Relaxed point defects in RuSi2 (Cmce)

Each is one defect in a periodic cell, named by the atoms that it adds and removes. Nearby atoms may have rearranged, and its site needn't be the most stable one. Unless it was free, the lattice is the bulk crystal's, which may come from another functional.

One interstitial Ru atom (Ru49Si96, charge +2), relaxed in r2SCAN:
145
Lattice="-10.1361 0 -8.1722 10.1361 0 -8.1722 5.0681 -12.1067 0" pbc="T T T"
Si 1.281 -2.242 -15.875
Ru 5.065 -10.583 -14.844
Si 1.277 -4.439 -14.505
Si 3.706 -8.546 -14.399
Si 1.263 -8.484 -14.083
Si 3.781 -4.417 -14.079
Si -1.29 -0.418 -14.096
Si 1.285 -0.415 -14.094
Ru 5.069 -6.561 -13.777
Ru -0.005 -2.512 -13.745
Si 3.77 -10.332 -12.683
Si 6.363 -10.331 -12.681
Si -1.284 -6.267 -12.729
Si 1.295 -6.275 -12.713
Si 3.77 -2.233 -12.712
Ru -2.174 -4.035 -12.26
Ru 2.176 -4.039 -12.26
Ru -2.894 -0.002 -12.255
Ru 2.892 0 -12.255
Ru 2.88 -8.079 -12.231
Ru 7.256 -8.077 -12.229
Si -1.295 -9.869 -11.802
Si 1.284 -9.877 -11.786
Si 8.852 -9.876 -11.786
Si 3.774 -5.84 -11.801
Si 6.36 -5.841 -11.799
Si -1.295 -1.793 -11.796
Si 1.293 -1.796 -11.795
Ru 5.067 -9.594 -10.755
Ru -0.003 -5.555 -10.764
Ru -5.063 -1.525 -10.77
Ru 5.062 -1.522 -10.767
Si 3.781 -11.7 -10.412
Si 6.356 -11.699 -10.412
Si -1.263 -7.66 -10.432
Si 1.285 -7.658 -10.411
Si 8.85 -7.661 -10.41
Si -3.778 -3.619 -10.419
Si 3.779 -3.624 -10.424
Si 6.35 -3.625 -10.426
Si -3.707 -7.597 -10.116
Si -1.277 -11.705 -10.011
Si 1.288 -11.696 -10.005
Si 8.85 -11.699 -10.001
Si 11.414 -11.705 -10.009
Si 3.783 -7.66 -9.995
Si 6.352 -7.659 -9.995
Si -1.281 -3.612 -10.012
Si 1.288 -3.62 -10.008
Si 8.847 -3.628 -10.007
Ru -0.011 -9.595 -9.656
Ru 10.148 -9.595 -9.655
Ru -5.065 -5.56 -9.671
Ru 5.066 -5.558 -9.674
Ru 0.004 -1.518 -9.662
Si -3.665 -9.972 -8.683
Si 3.776 -9.866 -8.627
Si 6.362 -9.869 -8.626
Si -1.285 -5.817 -8.644
Si 1.297 -5.829 -8.633
Si 8.838 -5.834 -8.634
Si 11.42 -5.82 -8.642
Si -6.349 -1.795 -8.64
Si -3.771 -1.781 -8.633
Si 3.771 -1.799 -8.633
Si 6.35 -1.811 -8.637
Ru 2.895 -12.098 -8.167
Ru -5.068 -8.072 -8.171
Ru -2.194 -8.071 -8.171
Ru 2.171 -8.07 -8.172
Ru 7.965 -8.073 -8.171
Ru 12.33 -8.073 -8.172
Ru -7.253 -4.006 -8.172
Ru -2.88 -4 -8.172
Ru 2.891 -4.038 -8.174
Ru 7.241 -4.045 -8.176
Ru -7.951 -0.031 -8.172
Ru 2.177 0.001 -8.169
Ru 7.948 -0.037 -8.171
Si -1.284 -10.324 -7.701
Si 1.298 -10.31 -7.709
Si 8.839 -10.314 -7.71
Si 11.421 -10.327 -7.699
Si 3.774 -6.274 -7.717
Si 6.36 -6.278 -7.716
Si -6.471 -6.172 -7.66
Si -3.664 -6.17 -7.66
Si 8.839 -2.256 -7.71
Si -1.282 -2.225 -7.706
Si 1.297 -2.238 -7.71
Ru 5.07 -10.586 -6.669
Ru -0.012 -6.549 -6.688
Ru 10.147 -6.549 -6.687
Ru -5.065 -2.51 -6.676
Ru 5.064 -2.519 -6.681
Si 3.784 -8.485 -6.347
Si 6.352 -8.484 -6.348
Si -1.278 -4.439 -6.334
Si 1.286 -4.445 -6.342
Si 8.848 -4.448 -6.338
Si -6.353 -0.419 -6.329
Si -3.779 -0.408 -6.336
Si 3.78 -0.417 -6.335
Si 6.349 -0.425 -6.331
Si -3.708 -8.545 -6.226
Si -1.262 -8.483 -5.91
Si 1.286 -8.483 -5.933
Si 8.851 -8.486 -5.932
Si -3.778 -4.417 -5.909
Si 3.78 -4.445 -5.931
Si 6.355 -4.444 -5.931
Si -1.282 -0.412 -5.917
Si 1.289 -0.413 -5.919
Ru 0 -10.586 -5.578
Ru 10.139 -10.589 -5.579
Ru 5.069 -6.55 -5.588
Ru 0.006 -2.515 -5.576
Si 1.284 -6.268 -4.557
Si 3.776 -10.303 -4.544
Si 6.362 -10.303 -4.542
Si -1.296 -6.275 -4.544
Si -3.773 -2.23 -4.539
Si 3.775 -2.241 -4.548
Si 6.363 -2.244 -4.547
Ru 2.178 -12.103 -4.082
Ru 7.96 -12.105 -4.083
Ru 2.88 -8.066 -4.114
Ru 7.256 -8.065 -4.112
Ru -2.178 -4.041 -4.089
Ru 2.176 -4.037 -4.088
Si 3.773 -5.813 -3.662
Si 6.366 -5.812 -3.661
Si 1.296 -9.869 -3.627
Si -1.295 -1.807 -3.632
Si 1.298 -1.804 -3.631
Ru 5.066 -9.583 -2.566
Ru 0 -5.557 -2.593
Si 3.777 -11.727 -2.262
Si 6.355 -11.727 -2.263
Si 1.262 -7.661 -2.261
Si 3.783 -3.622 -2.249
Si 3.707 -7.598 -1.944
Si 1.285 -3.618 -1.842
Ru -0.003 -1.527 -1.494
Si 3.663 -9.973 -0.511

One Si vacancy (Ru48Si95, charge -4), loosely relaxed in r2SCAN:
143
Lattice="-10.1361 0 -8.1722 10.1361 0 -8.1722 5.0681 -12.1067 0" pbc="T T T"
Si 1.298 -2.233 -15.865
Ru 5.068 -10.591 -14.844
Si 3.779 -8.508 -14.493
Si 1.289 -4.443 -14.496
Si 1.287 -8.49 -14.096
Si 3.784 -4.456 -14.084
Si -1.269 -0.419 -14.077
Si 1.314 -0.405 -14.063
Ru 5.066 -6.564 -13.746
Ru 0.012 -2.518 -13.742
Si 3.807 -10.321 -12.672
Si -1.291 -6.293 -12.722
Si 1.29 -6.27 -12.715
Si 3.772 -2.26 -12.728
Si 6.363 -10.399 -12.561
Ru 2.869 -8.057 -12.275
Ru 7.244 -8.075 -12.25
Ru -2.178 -4.066 -12.256
Ru 2.174 -4.034 -12.25
Ru 2.966 -0.052 -12.348
Ru -2.873 -0.017 -12.256
Si -1.281 -9.876 -11.798
Si 1.318 -9.886 -11.799
Si 8.809 -9.934 -11.791
Si 3.765 -5.83 -11.795
Si 6.36 -5.848 -11.778
Si -1.259 -1.796 -11.765
Si 1.31 -1.693 -11.719
Ru -0.013 -5.576 -10.763
Ru -5.049 -1.531 -10.754
Ru 5.068 -1.535 -10.763
Ru 5.008 -9.486 -10.745
Si 3.984 -11.695 -10.411
Si -1.286 -7.676 -10.419
Si 1.288 -7.661 -10.425
Si 8.842 -7.679 -10.427
Si -3.769 -3.638 -10.415
Si 3.77 -3.619 -10.414
Si 6.35 -3.621 -10.416
Si -1.254 -11.7 -10
Si 1.365 -11.702 -10.013
Si 8.646 -11.728 -10.043
Si 11.356 -11.698 -10.003
Si -3.776 -7.677 -10.006
Si 6.35 -7.677 -9.979
Si 3.768 -7.635 -10.006
Si -1.287 -3.633 -9.999
Si 1.278 -3.609 -10.012
Si 8.849 -3.631 -9.996
Ru 0.018 -9.599 -9.666
Ru 10.133 -9.59 -9.676
Ru -5.064 -5.575 -9.662
Ru 5.067 -5.543 -9.656
Ru -0.049 -1.612 -9.628
Si 6.374 -10.029 -8.804
Si -3.773 -9.88 -8.615
Si 3.793 -9.868 -8.645
Si -1.295 -5.842 -8.628
Si 1.288 -5.826 -8.631
Si 8.842 -5.848 -8.629
Si 11.431 -5.837 -8.627
Si -6.344 -1.8 -8.621
Si -3.75 -1.81 -8.627
Si 3.767 -1.795 -8.629
Si 6.35 -1.797 -8.627
Ru -2.174 -8.088 -8.165
Ru 2.171 -8.062 -8.167
Ru 7.966 -8.079 -8.175
Ru 12.314 -8.077 -8.175
Ru -2.9 -4.065 -8.159
Ru 2.898 -4.05 -8.159
Ru -7.237 -4.044 -8.168
Ru 7.248 -4.045 -8.167
Ru -7.95 -0.008 -8.179
Ru -2.164 -0.018 -8.161
Ru 7.951 -0.007 -8.167
Ru 2.22 -0.034 -8.095
Si -1.269 -10.322 -7.714
Si 1.326 -10.317 -7.719
Si 8.83 -10.329 -7.727
Si 11.41 -10.319 -7.721
Si -6.358 -6.291 -7.705
Si -3.774 -6.305 -7.696
Si 3.778 -6.284 -7.713
Si 6.365 -6.294 -7.717
Si -1.291 -2.266 -7.696
Si 1.288 -2.232 -7.722
Si 8.843 -2.241 -7.696
Ru 5.067 -10.605 -6.673
Ru 0 -6.549 -6.671
Ru 10.139 -6.55 -6.68
Ru -5.05 -2.537 -6.685
Ru 5.084 -2.53 -6.664
Si 6.355 -8.524 -6.375
Si -3.78 -8.539 -6.292
Si 3.79 -8.504 -6.346
Si -1.288 -4.459 -6.324
Si 1.288 -4.437 -6.337
Si 8.855 -4.447 -6.328
Si -6.327 -0.424 -6.347
Si -3.767 -0.421 -6.339
Si 3.786 -0.421 -6.324
Si 6.36 -0.416 -6.323
Si -1.281 -8.5 -5.906
Si 1.294 -8.488 -5.923
Si 8.85 -8.501 -5.934
Si -3.78 -4.469 -5.91
Si 3.791 -4.459 -5.919
Si 6.363 -4.465 -5.92
Si -1.279 -0.427 -5.917
Si 1.291 -0.436 -5.909
Ru 0.037 -10.582 -5.595
Ru 10.144 -10.587 -5.574
Ru 5.077 -6.569 -5.581
Ru -0.009 -2.531 -5.55
Si 3.774 -10.321 -4.547
Si 6.363 -10.328 -4.548
Si -1.298 -6.288 -4.536
Si 1.295 -6.28 -4.542
Si -3.78 -2.25 -4.537
Si 3.792 -2.242 -4.539
Si 6.389 -2.248 -4.538
Ru 2.899 -8.075 -4.083
Ru 7.244 -8.089 -4.09
Ru -2.176 -4.047 -4.073
Ru 2.184 -4.042 -4.077
Ru -2.891 -0.008 -4.078
Ru 2.905 -0.011 -4.065
Si 1.284 -9.874 -3.624
Si 6.367 -5.853 -3.628
Si 3.782 -5.843 -3.629
Si -1.299 -1.804 -3.615
Si 1.297 -1.801 -3.619
Ru 5.066 -9.603 -2.587
Ru 0.004 -5.559 -2.587
Si 3.761 -11.701 -2.24
Si 6.359 -11.699 -2.242
Si 1.28 -7.67 -2.25
Si 3.793 -3.63 -2.244
Si 3.781 -7.673 -1.832
Si 1.291 -3.626 -1.827
Ru 0.001 -1.528 -1.485
Si 3.774 -9.883 -0.446
